Relaxed surfaces of Pt2GeAl (Pmc21)

Miller indices refer to the conventional cell with roughly a = 3.6 Å, b = 6.1 Å, c = 5.7 Å. A slab's termination, or an adsorbate's site, needn't be the most stable one. Unless it was free, the lattice is the bulk crystal's, which may come from another functional.

A (110) slab with CO added as an adsorbate (Al12CGe12OPt24), relaxed in RPBE with the first 24 atoms held:
50
Lattice="5.7144 7.3187 0 -5.7144 7.3187 0 0 0 22.7305" pbc="T T F"
Ge -1.075 7.348 5.905
Ge 4.639 7.348 5.905
Al -1.863 3.714 6.264
Al -1.863 11.033 6.264
Pt 0.019 5.258 6.813
Pt 0.019 12.576 6.813
Pt -0.044 2.125 6.9
Pt -2.9 8.846 6.881
Pt 2.814 8.846 6.881
Pt -0.044 9.444 6.9
Pt -2.839 5.867 7.037
Pt 2.875 5.867 7.037
Ge 1.686 3.68 7.858
Al -4.701 7.359 7.922
Al 1.014 7.359 7.922
Ge 1.686 10.999 7.858
Al -1.581 9.142 8.972
Al 4.133 9.142 8.972
Ge -1.076 5.516 9.083
Ge -1.076 12.834 9.083
Pt -2.851 7.104 9.972
Pt 2.863 7.104 9.972
Pt 0.057 3.458 10.128
Pt 0.057 10.777 10.128
Pt -2.809 3.891 10.102
Pt 2.909 3.888 10.101
Pt 0.003 0.237 10.295
Pt 0.013 7.555 10.263
Ge -3.911 9.133 11.11
Al 1.264 5.517 11.236
Ge 1.818 9.133 11.217
Al 1.264 12.819 11.269
Ge -1.236 3.663 12.308
Al -1.895 7.314 12.303
Al 3.878 7.304 12.286
Ge -1.188 10.969 12.374
Pt -0.005 8.776 13.149
Pt 2.794 5.225 13.308
Pt -0.096 5.807 13.313
Pt -2.919 5.216 13.351
Pt -2.919 9.408 13.394
Pt -0.055 13.13 13.358
Pt -0.091 1.467 13.543
Pt 2.895 9.383 13.661
Al 0.974 3.669 13.947
Al 0.971 10.937 13.985
Ge 1.673 7.259 14.313
Ge -3.901 7.283 14.401
C -1.411 1.949 15.145
O -1.239 1.972 16.311
